Relaxed structures: amorphous Tm0.7Ta0.3O1.8 on GaN

The learned potential PET-MAD made the insulator by melting and quenching. DFT then relaxed each cell, the stacks only partly.

A periodic stack with two interfaces, and hydrogen caps where the channel is cut (Ga120H18N120O74Ta11Tm25), relaxed in r2SCAN:
368
Lattice="9.5674 5.5237 0 -9.5674 5.5237 0 0 0 45.0622" pbc="T T T"
Ga 3.192 5.498 0.015
Ga 6.313 5.479 0
Ga -3.13 5.555 0.023
Ga 1.576 8.297 0.049
Ga 1.642 2.793 0.06
Ga -1.571 8.335 0.063
Ga -4.781 2.762 0.309
N 0.018 1.865 0.625
N -7.988 4.627 0.624
N -4.789 4.636 0.551
N -0.008 7.326 0.635
N -1.59 4.579 0.652
N 1.591 4.625 0.677
N 4.759 4.555 0.661
N 7.957 4.656 0.663
N 6.377 7.346 0.653
N -6.324 7.363 0.651
N -3.153 7.375 0.687
N 3.189 7.367 0.665
Ga 0.005 1.841 2.575
Ga -7.978 4.614 2.572
Ga -4.788 4.633 2.593
Ga -1.585 4.601 2.587
Ga 1.588 4.607 2.596
Ga 4.779 4.589 2.59
Ga 7.974 4.613 2.593
Ga -6.365 7.369 2.581
Ga -3.188 7.376 2.604
Ga -0.007 7.35 2.58
Ga 3.173 7.354 2.63
Ga 6.397 7.352 2.621
N 0 0 3.237
N -4.784 2.762 3.237
N -1.595 2.762 3.237
N 1.595 2.762 3.237
N 4.784 2.762 3.237
N -6.378 5.524 3.237
N -3.189 5.524 3.237
N 0 5.524 3.237
N 3.189 5.524 3.237
N 6.378 5.524 3.237
N -1.595 8.286 3.237
N 1.595 8.286 3.237
Ga 0 0 5.194
Ga -4.784 2.762 5.194
Ga -1.595 2.762 5.194
Ga 1.595 2.762 5.194
Ga 4.784 2.762 5.194
Ga -6.378 5.524 5.194
Ga -3.189 5.524 5.194
Ga 0 5.524 5.194
Ga 3.189 5.524 5.194
Ga 6.378 5.524 5.194
Ga -1.595 8.286 5.194
Ga 1.595 8.286 5.194
N -3.189 1.841 5.834
N 0 1.841 5.834
N 3.189 1.841 5.834
N -7.973 4.603 5.834
N -4.784 4.603 5.834
N -1.595 4.603 5.834
N 1.595 4.603 5.834
N 4.784 4.603 5.834
N 7.973 4.603 5.834
N -3.189 7.365 5.834
N 0 7.365 5.834
N 3.189 7.365 5.834
Ga -3.189 1.841 7.791
Ga 0 1.841 7.791
Ga 3.189 1.841 7.791
Ga -7.973 4.603 7.791
Ga -4.784 4.603 7.791
Ga -1.595 4.603 7.791
Ga 1.595 4.603 7.791
Ga 4.784 4.603 7.791
Ga 7.973 4.603 7.791
Ga -3.189 7.365 7.791
Ga 0 7.365 7.791
Ga 3.189 7.365 7.791
N 0 0 8.432
N -4.784 2.762 8.432
N -1.595 2.762 8.432
N 1.595 2.762 8.432
N 4.784 2.762 8.432
N -6.378 5.524 8.432
N -3.189 5.524 8.432
N 0 5.524 8.432
N 3.189 5.524 8.432
N 6.378 5.524 8.432
N -1.595 8.286 8.432
N 1.595 8.286 8.432
Ga 0 0 10.389
Ga -4.784 2.762 10.389
Ga -1.595 2.762 10.389
Ga 1.595 2.762 10.389
Ga 4.784 2.762 10.389
Ga -6.378 5.524 10.389
Ga -3.189 5.524 10.389
Ga 0 5.524 10.389
Ga 3.189 5.524 10.389
Ga 6.378 5.524 10.389
Ga -1.595 8.286 10.389
Ga 1.595 8.286 10.389
N -3.189 1.841 11.029
N 0 1.841 11.029
N 3.189 1.841 11.029
N -7.973 4.603 11.029
N -4.784 4.603 11.029
N -1.595 4.603 11.029
N 1.595 4.603 11.029
N 4.784 4.603 11.029
N 7.973 4.603 11.029
N -3.189 7.365 11.029
N 0 7.365 11.029
N 3.189 7.365 11.029
H -3.189 1.841 12.049
H 0 1.841 12.049
H 3.189 1.841 12.049
H -7.973 4.603 12.049
H -1.595 4.603 12.049
H 4.784 4.603 12.049
H -3.189 7.365 12.049
H 0 7.365 12.049
H 3.189 7.365 12.049
H -3.189 1.841 16.009
H 0 1.841 16.009
H 3.189 1.841 16.009
H -7.973 4.603 16.009
H -1.595 4.603 16.009
H 4.784 4.603 16.009
H -3.189 7.365 16.009
H 0 7.365 16.009
H 3.189 7.365 16.009
N -3.189 1.841 17.029
N 0 1.841 17.029
N 3.189 1.841 17.029
N -7.973 4.603 17.029
N -4.784 4.603 17.029
N -1.595 4.603 17.029
N 1.595 4.603 17.029
N 4.784 4.603 17.029
N 7.973 4.603 17.029
N -3.189 7.365 17.029
N 0 7.365 17.029
N 3.189 7.365 17.029
Ga 0 0 17.669
Ga -4.784 2.762 17.669
Ga -1.595 2.762 17.669
Ga 1.595 2.762 17.669
Ga 4.784 2.762 17.669
Ga -6.378 5.524 17.669
Ga -3.189 5.524 17.669
Ga 0 5.524 17.669
Ga 3.189 5.524 17.669
Ga 6.378 5.524 17.669
Ga -1.595 8.286 17.669
Ga 1.595 8.286 17.669
N 0 0 19.626
N -4.784 2.762 19.626
N -1.595 2.762 19.626
N 1.595 2.762 19.626
N 4.784 2.762 19.626
N -6.378 5.524 19.626
N -3.189 5.524 19.626
N 0 5.524 19.626
N 3.189 5.524 19.626
N 6.378 5.524 19.626
N -1.595 8.286 19.626
N 1.595 8.286 19.626
Ga -3.189 1.841 20.266
Ga 0 1.841 20.266
Ga 3.189 1.841 20.266
Ga -7.973 4.603 20.266
Ga -4.784 4.603 20.266
Ga -1.595 4.603 20.266
Ga 1.595 4.603 20.266
Ga 4.784 4.603 20.266
Ga 7.973 4.603 20.266
Ga -3.189 7.365 20.266
Ga 0 7.365 20.266
Ga 3.189 7.365 20.266
N -3.189 1.841 22.223
N 0 1.841 22.223
N 3.189 1.841 22.223
N -7.973 4.603 22.223
N -4.784 4.603 22.223
N -1.595 4.603 22.223
N 1.595 4.603 22.223
N 4.784 4.603 22.223
N 7.973 4.603 22.223
N -3.189 7.365 22.223
N 0 7.365 22.223
N 3.189 7.365 22.223
Ga 0 0 22.863
Ga -4.784 2.762 22.863
Ga -1.595 2.762 22.863
Ga 1.595 2.762 22.863
Ga 4.784 2.762 22.863
Ga -6.378 5.524 22.863
Ga -3.189 5.524 22.863
Ga 0 5.524 22.863
Ga 3.189 5.524 22.863
Ga 6.378 5.524 22.863
Ga -1.595 8.286 22.863
Ga 1.595 8.286 22.863
N 0 0 24.82
N -4.784 2.762 24.82
N -1.595 2.762 24.82
N 1.595 2.762 24.82
N 4.784 2.762 24.82
N -6.378 5.524 24.82
N -3.189 5.524 24.82
N 0 5.524 24.82
N 3.189 5.524 24.82
N 6.378 5.524 24.82
N -1.595 8.286 24.82
N 1.595 8.286 24.82
Ga 1.569 4.588 25.439
Ga 4.795 4.583 25.427
Ga 3.183 7.389 25.449
Ga -3.178 1.848 25.469
Ga -0.004 1.845 25.469
Ga -4.782 4.615 25.495
Ga -1.588 4.607 25.468
Ga -6.373 7.357 25.475
Ga -3.189 7.377 25.451
Ga -0.004 7.363 25.498
Ga -1.592 10.121 25.466
Ga 1.595 10.125 25.469
N -3.174 1.845 27.423
N -0.005 1.854 27.403
N -1.563 4.625 27.38
N 1.584 4.569 27.402
N 4.766 4.579 27.396
N 7.949 4.608 27.413
N -6.363 7.32 27.402
N -3.203 7.428 27.356
N -0.006 7.356 27.445
N 1.576 10.1 27.393
N -4.769 4.61 27.473
N 3.178 7.376 27.462
Ga 3.165 5.503 27.731
Ga -0.015 0.014 27.994
Ga -4.762 2.767 28.047
Ga 6.361 5.523 27.982
Ga -3.133 5.607 28.009
Ga 1.622 2.704 28.062
Ga -1.569 2.804 28.088
Ga -6.413 5.491 28.105
Ga 0.007 5.519 28.136
Ga -4.8 8.238 28.099
Ga -1.614 8.277 28.086
Ga 1.552 8.288 28.134
O 5.98 5.41 29.832
O 9.563 5.52 29.831
O -2.828 5.929 29.753
O 1.737 2.644 29.859
O -1.546 3.065 29.888
O -6.699 5.422 29.915
O 0.325 5.51 29.939
O 4.941 8.105 29.907
O -4.831 8.233 29.931
O -1.622 8.376 29.906
O 1.484 8.406 29.98
Ta 1.163 10.099 30.888
Tm -2.973 4.326 30.951
Tm 0.253 3.584 31.1
Ta 5.275 6.656 31.096
Tm -3.235 9.044 31.074
Tm -0.619 6.953 31.248
Tm -6.374 7.237 31.201
O 3.759 6.019 31.866
O -1.297 4.931 32.131
O -0.11 9.28 32.06
O -3.395 2.451 32.186
O -0.483 1.947 32.326
O -7.708 5.699 32.252
O 2.061 3.152 32.395
O -4.395 5.452 32.36
O 6.482 5.496 32.401
O 4.975 3.065 32.734
O -2.347 7.554 32.855
O 3.108 8.824 33.153
Ta -1.887 1.472 33.311
O 0.308 6.912 33.255
Tm 2.428 6.9 33.513
Ta -4.082 6.831 33.627
Tm -4.344 3.518 33.863
O -5.985 6.872 33.891
Tm -0.924 8.984 34.009
Tm 5.125 4.788 34.114
Tm -7.197 5.026 34.246
Ta 2.035 2.973 34.26
Tm -0.986 5.431 34.306
O 0.55 4.007 34.441
O 8.365 5.673 34.431
O -2.262 2.806 34.522
O 4.713 6.876 34.493
O -3.205 5.321 34.618
O 3.274 4.21 34.889
O 1.435 1.398 35.24
O 0.671 9.702 35.344
O 6.686 4.05 35.4
O -5.514 4.09 35.598
O 2.008 7.095 35.575
O -4.129 7.286 35.728
O -1.205 7.538 35.718
Tm -0.101 0.522 36.337
Tm 3.84 7.531 36.368
O -0.984 4.948 36.556
Ta -2.752 8.201 36.709
Tm -4.161 5.28 36.767
Tm 0.688 8.17 36.883
O -0.228 2.309 37.705
O -3.173 3.454 37.722
O 2.551 8.504 37.82
Ta -1.299 3.814 37.886
O -2.851 6.585 37.962
O -8.74 5.229 38.099
O 5.672 3.515 38.188
O 4.167 6.439 38.187
O -1.345 8.731 38.202
O 7.386 5.982 38.285
O -5.479 5.757 38.393
O 0.915 6.603 38.486
Tm -6.955 4.527 39.256
Ta 2.65 6.992 39.32
Tm 5.798 7.507 39.303
Ta 6.932 4.515 39.353
Tm -1.086 6.784 39.377
O -0.874 4.643 39.519
Tm -4.468 7.247 39.485
Tm -0.102 1.047 39.56
O 4.015 8.368 39.964
O -1.964 2.264 40.47
O 5.814 5.653 40.484
O 1.565 8.16 40.529
O 8.431 4.891 40.58
O 2.823 5.609 40.617
O -3.016 6.218 40.68
O -8.041 5.572 40.83
O -3.291 8.715 40.798
O 3.55 2.338 40.95
O 0.581 2.442 41.132
O -0.765 7.274 41.403
Tm -0.944 3.872 41.683
Tm 4.522 4.48 41.941
Tm 0.305 9.342 41.942
Ta 2.174 1.577 41.969
Tm 7.565 6.333 42.162
Tm 1.544 6.429 42.205
Ta -2.657 7.362 42.232
O -1.781 2.669 43.229
O 0.096 5.168 43.157
O 9.39 5.613 43.173
O -6.625 5.806 43.163
O -4.295 8.221 43.182
O 1.964 2.841 43.335
O 6.009 5.512 43.254
O 3.183 5.558 43.266
O -2.781 5.822 43.301
O 1.535 8.227 43.306
O -1.523 8.579 43.298
Ga -0.02 0.033 45.008
Ga -1.591 2.762 45.046
Ga -0.008 5.467 44.989
Ga -6.428 5.568 44.967
Ga -4.726 8.248 45.01
